Relaxed crystal structures

Y3Rh6Ga5 (Pmmn), relaxed in r2SCAN:
{"group": "Pmmn", "origin": 2, "cell": {"a": 4.215, "b": 12.861, "c": 8.794}, "sites": [["Y", "2a", 0.25, 0.25, 0.2232], ["Y", "4e", 0.25, 0.5547, 0.2481], ["Rh", "2b", 0.25, 0.75, 0.0496], ["Rh", "2b", 0.25, 0.75, 0.417], ["Rh", "4e", 0.25, 0.0862, 0.9754], ["Rh", "4e", 0.25, 0.5593, 0.5953], ["Ga", "2a", 0.25, 0.25, 0.7966], ["Ga", "4e", 0.25, 0.1327, 0.5187], ["Ga", "4e", 0.25, 0.5974, 0.875]]}

Y3Rh (Pnma), no spin, relaxed in r2SCAN:
{"group": "Pnma", "cell": {"a": 7.165, "b": 9.543, "c": 6.377}, "sites": [["Y", "4c", 0.0387, 0.25, 0.1381], ["Y", "8d", 0.1746, 0.0658, 0.6768], ["Rh", "4c", 0.3845, 0.25, 0.9518]]}

Y7Rh3 (P63mc), relaxed in r2SCAN:
{"group": "P6_3mc", "cell": {"a": 9.823, "c": 6.229}, "sites": [["Y", "2b", "1/3", "2/3", 0], ["Y", "6c", 0.1246, 0.8754, 0.2037], ["Y", "6c", 0.4582, 0.5418, 0.5208], ["Rh", "6c", 0.1892, 0.8108, 0.7798]]}

Y2Rh3Ga9 (Cmcm), relaxed in r2SCAN:
{"group": "Cmcm", "cell": {"a": 12.948, "b": 7.5, "c": 9.491}, "sites": [["Y", "8g", 0.1646, 0.1668, 0.25], ["Rh", "4a", 0, 0, 0], ["Rh", "8e", 0.3286, 0, 0], ["Ga", "4c", 0, 0.8719, 0.25], ["Ga", "8f", 0, 0.3352, 0.0657], ["Ga", "8g", 0.104, 0.5592, 0.25], ["Ga", "16h", 0.166, 0.1681, 0.5774]]}
